Relaxed structures from a DFT study of a Si vacancy near the interface of HfO2/SiO2 on Si0.75Ge0.25(001) strained to Si

They can include metastable forms and reference structures, such as a clean host or a free molecule. Learned potentials proposed many of the starting structures, and made any amorphous part.

A periodic cell (Ge44H8Hf66O260Si199, charge +1, net moment 1 μB), relaxed in HSE06:
577
Lattice="10.8885 10.8885 0 -10.8885 10.8885 0 1.0626 -0.3853 38.1647" pbc="T T T"
O -8.037 13.666 0.117
O 2.847 13.668 0.115
O -2.568 8.154 0.166
Si -1.403 9.283 0.214
Si -6.835 14.762 0.237
Si 4.047 14.768 0.232
O -2.562 19.037 0.164
Si -1.402 20.174 0.209
Si 2.006 7.075 0.297
Si -6.805 9.431 0.322
Si 4.074 9.408 0.288
Si 1.601 12.649 0.339
Si 2.014 17.987 0.3
Si 1.606 1.762 0.351
Si -3.666 6.995 0.423
Si -3.674 17.887 0.412
Si -1.734 3.593 0.515
Si -3.395 12.698 0.512
Si 7.51 12.713 0.504
Si -1.758 14.468 0.511
Si 0.257 8.154 1.515
Si 0.259 19.051 1.51
Si 3.075 5.522 1.647
Ge -5.295 8.191 1.649
Ge 5.596 8.203 1.637
Si -2.376 10.948 1.649
Ge -8.05 10.986 1.602
Ge 2.835 10.963 1.555
Si 8.524 10.959 1.641
Si -5.211 13.683 1.637
Si 5.687 13.694 1.618
Si 3.064 16.412 1.645
Ge 0.078 2.777 1.79
Ge -2.558 5.408 1.772
Ge 0.063 13.659 1.772
Ge -2.586 16.292 1.755
Si 4.305 12.287 2.929
Ge 1.567 4.242 3.019
Si -1.045 6.812 2.994
Si -9.365 9.542 2.99
Si 1.52 9.543 2.976
Ge -3.875 9.63 2.982
Ge 7.027 9.636 2.969
Si -6.587 12.319 2.999
Ge 1.551 15.115 3.002
Si -1.059 17.687 2.952
Si -3.967 4.113 3.149
Si -6.554 6.813 3.118
Si 4.339 6.826 3.113
Si -1.114 1.308 3.184
Si -1.124 12.195 3.179
Si -3.982 15.001 3.155
Ge -2.456 19.074 4.327
Si -2.532 2.732 4.431
Ge 2.94 2.823 4.441
Si -7.978 8.209 4.378
Ge -2.491 8.165 4.353
Si 2.92 8.227 4.371
Si -5.281 10.944 4.394
Si 5.627 10.964 4.36
Si -2.548 13.617 4.431
Ge 2.932 13.629 4.354
Si 0.194 16.405 4.444
Si -5.243 5.481 4.524
Si 0.236 5.522 4.485
Si 5.653 5.511 4.532
Si -10.616 10.871 4.483
Si 0.254 10.854 4.474
Si 4.297 9.581 5.741
Si 1.598 1.396 5.825
Si -1.149 4.114 5.792
Si -3.852 6.835 5.828
Si 1.604 6.907 5.806
Si 7.064 6.865 5.804
Si -1.165 9.54 5.765
Si -6.609 9.556 5.776
Si -3.92 12.275 5.754
Si 1.586 12.257 5.803
Si 6.983 12.272 5.75
Si -1.162 14.991 5.783
Si 4.255 14.995 5.782
Si 1.566 17.746 5.754
Si -1.132 20.423 5.771
Si 4.272 4.242 5.908
Si 5.683 8.241 7.094
Ge -2.555 10.895 7.135
Ge 8.368 10.905 7.122
Ge 5.606 13.607 7.142
Si 0.223 2.763 7.167
Si -2.492 5.472 7.179
Si -5.241 8.195 7.167
Ge 0.145 8.163 7.168
Si -7.929 10.936 7.176
Si 2.968 10.921 7.159
Ge -5.294 13.614 7.153
Si 0.204 13.621 7.155
Si -2.483 16.386 7.165
Ge 2.898 16.366 7.158
Ge 0.184 19.043 7.169
Ge 2.95 5.665 7.382
Si -1.144 1.384 8.527
Ge -3.903 4.115 8.543
Si -6.578 6.812 8.536
Ge 1.62 9.493 8.522
Si 7.005 9.535 8.538
Ge -9.325 9.57 8.548
Si -1.152 12.24 8.503
Si 1.537 14.986 8.542
Ge -3.928 15.051 8.516
Si 1.545 4.139 8.593
Si -1.177 6.791 8.603
Si -3.893 9.531 8.561
Si 4.288 12.249 8.575
Si -6.607 12.261 8.596
Si -1.161 17.689 8.594
Ge 3.051 7.862 9.753
Si 2.92 2.774 9.913
Si -5.275 5.461 9.941
Si -2.548 8.169 9.94
Si 8.352 8.183 9.92
Si 0.157 10.845 9.898
Si -5.214 10.906 9.933
Si 5.672 10.883 9.912
Si 11.019 10.885 9.909
Ge 8.329 13.56 9.947
Si 2.938 13.667 9.889
Si 0.206 16.331 9.941
Si 0.153 5.416 9.978
Si 5.609 5.414 10.026
Ge -7.931 8.166 9.95
Ge -2.542 13.58 9.961
Si 1.528 1.377 11.14
Si 4.368 9.406 11.15
Si 1.545 12.251 11.099
Si -1.234 4.078 11.3
Si -3.924 6.815 11.28
Si 1.56 6.755 11.298
Si 6.951 6.855 11.258
Si -6.526 9.547 11.287
Si -1.203 9.521 11.336
Si 9.677 9.536 11.343
Si -1.184 14.991 11.268
Si 4.292 14.987 11.345
Si 1.556 17.686 11.321
Si 4.255 4.079 11.39
Si -3.905 12.214 11.393
Si 6.972 12.196 11.39
Ge 2.933 10.872 12.406
Ge -7.951 10.972 12.507
Ge 0.166 13.51 12.533
Ge 0.144 2.635 12.551
Ge -2.599 5.448 12.695
Si 2.939 5.51 12.727
Ge -5.218 8.176 12.746
Si 0.2 8.15 12.651
Ge 5.659 8.174 12.749
Si 5.632 13.592 12.745
Ge -2.591 16.322 12.664
Si 2.966 16.41 12.696
Si 0.19 19.054 12.665
Si -2.565 10.838 12.79
Si 8.318 10.844 12.795
Si -5.24 13.586 12.774
Si 1.626 9.553 13.849
Ge 1.534 4.044 13.897
Si -9.265 9.571 13.871
Ge 1.551 14.945 13.867
Si -1.163 6.821 14.048
Si 4.243 12.147 13.985
Si -1.137 12.179 14.045
Si -1.185 17.722 14.036
Si -6.626 12.193 14.077
Si 9.748 12.179 14.067
Si -3.932 14.972 14.148
Si 4.215 6.892 14.184
Si 6.945 14.956 14.159
Si 4.221 17.788 14.181
Ge -3.866 9.498 14.344
Ge 7.017 9.507 14.344
Si 2.618 2.476 15.239
Si -0.01 5.188 15.225
Si 2.618 13.345 15.193
Si -0.01 16.077 15.19
Si 0.528 0.15 15.299
Si -2.211 2.938 15.317
Si -7.648 8.753 15.346
Si 3.239 8.752 15.34
Si 0.528 11.031 15.273
Si -2.2 13.828 15.302
Si -5.065 5.739 15.444
Si 5.822 5.738 15.45
Si -5.845 10.397 15.39
Si 5.029 10.407 15.365
Si -2.641 7.804 15.619
Si 8.239 7.804 15.621
O 1.544 1.351 15.731
O 1.534 12.239 15.701
O -1.117 4.084 15.771
O -1.102 14.968 15.754
O -3.825 6.716 15.857
O 7.052 6.722 15.869
H 0.748 5.8 16.334
H 0.737 16.715 16.293
O 3.07 14.121 16.542
O 3.047 3.273 16.58
O -2.741 13.065 16.636
O 0.294 10.211 16.673
O 8.157 13.053 16.656
O 0.29 21.108 16.699
O 2.466 8.635 16.808
H -5.601 10.828 16.795
H 5.26 10.874 16.761
O 2.468 19.526 16.816
O 5.111 5.38 16.865
O 5.107 16.293 16.864
O -1.997 8.04 17.11
O -1.988 18.926 17.104
Si 1.265 9.343 17.665
Si 1.27 20.235 17.677
O -4.42 14.415 18.038
O 6.48 14.44 18.019
Si 2.58 3.361 18.126
Si -3.035 13.585 18.144
Si 2.586 14.233 18.086
O 1.063 3.968 18.231
O -0.859 5.891 18.164
Si 7.851 13.591 18.153
O 1.07 14.849 18.189
O -0.844 16.778 18.153
Si 5.309 4.625 18.275
Si 5.308 15.522 18.264
Si -1.108 7.477 18.358
O 0.323 8.229 18.354
Si -1.099 18.362 18.355
O 0.329 19.117 18.362
O -1.666 3.45 18.628
O -1.663 14.339 18.604
O -8.23 12.774 18.747
O 2.653 12.763 18.721
O 3.821 15.068 18.749
O 3.822 4.194 18.781
Si -0.394 4.47 18.81
O 1.941 10.249 18.817
O -8.937 10.252 18.827
Si -0.382 15.35 18.788
O -3.428 12.37 19.105
O 7.429 12.39 19.121
O -4.964 5.549 19.446
O 5.943 5.548 19.442
Si -8.841 11.626 19.686
Si 2.043 11.625 19.672
O -1.877 7.735 19.785
O -1.876 18.615 19.778
O 0.544 1.243 20.049
O 0.542 12.133 20.04
O -4.239 10.065 20.126
O 6.646 10.068 20.128
O -0.183 4.702 20.379
Si -3.372 11.424 20.403
Si 7.509 11.428 20.406
O -0.17 15.568 20.359
O -1.78 11.132 20.605
O 9.104 11.141 20.591
Si -4.521 5.176 20.962
O -7.979 11.448 21.029
O 2.909 11.453 21.016
Si -4.513 16.064 20.961
Si -0.522 1.016 21.215
O -3.08 4.521 21.235
Si -0.515 11.904 21.214
O -3.072 15.408 21.233
Si -1.702 7.976 21.384
Si -1.698 18.862 21.376
Hf -4.905 8.788 21.456
Hf 5.986 8.788 21.459
O -5.621 15.044 21.593
O 5.263 15.041 21.595
O -4.525 6.65 21.657
O 6.369 6.648 21.655
O 3.236 5.752 21.829
O -0.54 8.932 21.77
O -3.838 12.092 21.787
O 7.053 12.089 21.796
O 3.236 16.642 21.829
O -0.534 19.819 21.756
Hf -1.194 4.449 21.991
O -6.748 8.222 22.037
O 4.142 8.219 22.026
Hf -1.181 15.339 21.979
O -0.874 2.401 22.054
O -0.868 13.288 22.053
O -1.588 6.562 22.225
O -3.049 8.549 22.194
O 7.846 8.547 22.19
O -1.58 17.448 22.218
O 2.846 3.14 22.33
O 1.548 7.699 22.309
O 2.841 14.028 22.326
O 1.547 18.585 22.311
Si 3.877 4.364 22.355
Si 3.873 15.251 22.355
Si 3.008 7.184 22.528
O 0.142 11.155 22.493
O 11.011 11.152 22.497
Si 3.006 18.071 22.532
O 5.403 10.25 22.737
O -5.486 10.251 22.734
Hf -7.763 11.917 22.94
Hf 3.124 11.918 22.929
O 0.374 4.796 23.307
Hf 0.69 9.227 23.288
O 0.379 15.684 23.303
Hf 0.686 20.115 23.286
O -8.309 9.951 23.443
O 2.587 9.953 23.439
Hf -3.325 6.628 23.486
Hf -3.32 17.515 23.481
Hf -4.32 11.73 23.681
Hf 6.566 11.729 23.687
O -6.007 12.82 23.732
O 4.876 12.815 23.732
O 1.568 1.813 23.872
O 1.575 12.701 23.876
O 3.83 4.596 24.008
O -4.432 5.003 23.985
O 3.827 15.482 24.008
O -4.428 15.892 23.984
Hf -0.467 1.535 24.112
O -2.048 4.857 24.103
Hf -0.462 12.424 24.11
O -2.044 15.744 24.098
O 3.342 7.208 24.2
O -5.021 7.602 24.204
O 5.871 7.603 24.197
O -2.493 12.864 24.158
O 8.392 12.866 24.163
O 3.339 18.093 24.203
Hf 1.831 3.824 24.333
Hf -6.456 9.188 24.285
Hf 4.433 9.189 24.289
Hf 1.831 14.711 24.335
O 0.563 7.822 24.819
O 0.561 18.71 24.818
Hf -0.475 6.026 24.888
O -2.172 7.432 24.94
O -0.255 10.607 24.895
O 10.631 10.606 24.898
Hf -0.475 16.913 24.886
O -2.171 18.32 24.937
Hf 5.032 5.913 25.148
O -4.682 10.15 25.052
O 6.208 10.148 25.056
O -7.19 11.216 25.222
O 3.7 11.211 25.229
Hf -3.4 14.489 25.173
Hf 7.484 14.49 25.177
Hf 5.028 16.799 25.151
O 0.106 3.058 25.418
O 0.105 13.945 25.417
O 1.365 5.477 25.611
O 1.364 16.365 25.611
O -4.324 12.56 25.684
O 6.561 12.56 25.686
Hf -6.361 13.073 25.865
Hf 4.523 13.069 25.865
O 2.702 2.999 26.047
O 2.701 13.889 26.052
O -5.314 14.891 26.09
O 5.57 14.89 26.092
Hf 2.145 7.309 26.17
O -7.193 8.768 26.183
O 3.698 8.766 26.186
Hf 2.143 18.198 26.17
O -4.201 6.262 26.488
O 6.687 6.264 26.487
O 3.744 6.02 26.667
O -2.288 9.761 26.677
O 8.599 9.76 26.679
O 3.742 16.909 26.67
O -1.111 5.991 26.764
O -1.111 16.879 26.763
Hf -2.596 7.574 26.94
Hf 8.293 7.574 26.939
Hf -0.369 10.422 26.95
Hf -4.07 10.638 26.912
Hf 6.817 10.637 26.916
O 1.448 0.768 27.021
O 1.272 9.114 27.032
Hf 10.518 10.422 26.951
O 1.45 11.655 27.022
O 1.271 20.003 27.032
O -2.914 3.747 27.071
Hf -7.878 10.465 27.068
Hf 3.01 10.463 27.072
O -2.913 14.636 27.068
O -0.967 1.451 27.205
O -0.967 12.339 27.204
Hf 0.928 2.705 27.318
Hf 0.929 13.593 27.32
O -6.206 11.781 27.505
O 4.681 11.782 27.509
O -4.39 8.818 27.723
O 6.498 8.816 27.724
Hf -4.387 4.914 28.059
Hf -4.386 15.801 28.056
O 1.929 6.891 28.225
O -0.921 7.927 28.179
O 1.927 17.78 28.226
O -0.921 18.815 28.178
O -3.637 12.022 28.34
O 7.252 12.023 28.342
O -0.511 3.908 28.362
O -0.511 14.797 28.361
O 2.235 3.777 28.479
Hf -2.025 13.381 28.539
Hf 8.864 13.381 28.541
O 2.234 14.666 28.482
O -5.987 14.562 28.629
O 4.901 14.565 28.633
Hf 3.37 5.462 28.651
O -2.871 6.169 28.706
Hf 3.369 16.352 28.654
O -2.87 17.056 28.704
Hf -0.938 5.853 28.905
Hf -0.938 16.742 28.904
O -5.68 6.394 29.007
O 5.209 6.391 29.006
O -8.124 9.708 29.03
O 2.764 9.707 29.034
O -0.274 10.321 29.03
O 10.614 10.321 29.032
Hf 0.824 8.504 29.136
Hf 0.824 19.394 29.135
Hf -5.301 12.763 29.362
Hf 5.587 12.765 29.362
O 0.915 1.862 29.525
O 0.914 12.751 29.524
Hf -5.123 8.33 29.553
Hf 5.765 8.328 29.554
O -3.598 14.348 29.569
O 7.291 14.35 29.571
O -5.493 10.478 29.809
O 5.396 10.476 29.807
O -7.164 12.39 30.062
O 3.725 12.39 30.063
O 0.167 6.933 30.274
O 0.167 17.822 30.274
Hf 2.351 2.965 30.363
O -1.631 12.75 30.428
O 9.258 12.751 30.43
Hf 2.35 13.853 30.365
O 2.885 5.102 30.536
O -3.513 8.216 30.541
O 7.377 8.216 30.539
O 2.885 15.989 30.539
Hf -7.29 10.359 30.68
Hf 3.602 10.359 30.682
Hf -0.003 11.367 30.743
Hf 10.886 11.368 30.744
O -1.349 4.638 30.921
O -1.349 15.526 30.92
O 0.899 9.352 31.045
O 0.904 20.241 31.043
O -6.48 8.477 31.057
O 4.411 8.476 31.06
O -5.036 13.374 31.407
O 5.852 13.376 31.407
Hf -2.965 14.121 31.558
Hf 7.924 14.122 31.559
O 1.942 0.842 31.769
O 1.064 3.681 31.828
O 1.943 11.729 31.765
O 1.063 14.567 31.831
Si -0.305 4.487 32.132
Si -3.175 8.407 32.106
Si 7.714 8.407 32.104
Si -0.306 15.375 32.132
O 3.512 3.386 32.221
O 3.51 14.272 32.225
O -3.81 4.915 32.26
Hf 0.271 7.858 32.301
O -3.815 15.804 32.251
Hf 0.273 18.746 32.298
O 2.398 7.209 32.424
O -1.717 7.844 32.365
O -1.009 10.982 32.443
O 9.879 10.982 32.443
O 2.4 18.096 32.423
O -1.716 18.734 32.364
O -3.422 9.949 32.493
O 7.466 9.949 32.492
Hf 2.516 5.182 32.616
Hf 2.515 16.07 32.62
Si -6.06 13.483 32.675
Si 4.828 13.481 32.674
O 0.353 5.805 32.776
O -3.072 12.593 32.804
O 7.816 12.594 32.803
O 0.353 16.693 32.777
O -4.379 7.586 32.922
O 6.51 7.586 32.918
O -7.671 9.838 32.861
O 3.214 9.836 32.863
O 4.248 12.006 33.049
O 4.735 5.949 33.108
Hf -6.828 7.95 33.118
Hf 4.058 7.949 33.122
Si -2.476 11.134 33.093
Si 8.412 11.134 33.092
O -6.64 12.009 33.053
O 4.737 16.837 33.113
O -1.106 3.577 33.246
Si -8.145 11.358 33.155
Si 2.742 11.358 33.151
O -1.111 14.468 33.245
Si -4.505 5.937 33.262
Si 6.382 5.937 33.254
O -5.463 14.197 34.015
O 5.429 14.194 34.013
O 0.301 8.704 34.1
O 0.305 19.594 34.096
O 1.926 0.777 34.477
O 1.921 11.671 34.469
O 2.441 5.197 34.581
O 2.445 16.094 34.586
O -3.697 5.845 34.679
O -2.62 10.952 34.718
O 8.266 10.953 34.718
O -3.697 16.731 34.668
Si -0.898 3.426 34.901
Si -0.901 14.316 34.9
O 3.424 7.607 34.983
O 3.425 18.508 34.979
O 0.625 2.874 35.257
O 0.624 13.769 35.251
O -1.252 4.9 35.446
O -1.62 7.455 35.427
O -2.085 13.382 35.443
O 8.803 13.385 35.44
O -1.256 15.789 35.446
O -1.618 18.345 35.417
O 3.489 2.526 35.512
Si -0.124 8.128 35.532
O 3.489 13.415 35.504
Si -5.776 13.674 35.54
Si 5.112 13.674 35.538
Si -0.123 19.019 35.528
Si 1.96 1.946 35.606
Si -2.394 6.051 35.634
Si 2.448 6.446 35.599
Si 1.958 12.839 35.598
Si -2.397 16.944 35.625
Si 2.453 17.347 35.599
Si -3.08 12.125 35.724
Si 7.811 12.127 35.724
O -4.689 12.453 35.672
O 6.201 12.455 35.679
O 0.945 6.977 35.898
O 0.948 17.87 35.899
O -0.068 9.2 36.787
O -5.442 14.662 36.8
O 5.438 14.668 36.794
O -0.073 20.093 36.781
O 1.875 1.252 37.07
O 2.854 5.875 37.074
O -3.001 5.978 37.141
O 1.871 12.143 37.059
O 2.873 16.791 37.073
O -3.014 16.881 37.127
H 5.785 9.597 37.247
O -2.782 11.669 37.238
O 8.121 11.672 37.235
H -5.098 9.635 37.285
H -0.17 3.658 37.37
H -0.206 14.532 37.361
O 4.021 7.926 37.99
O -6.868 7.966 38.011
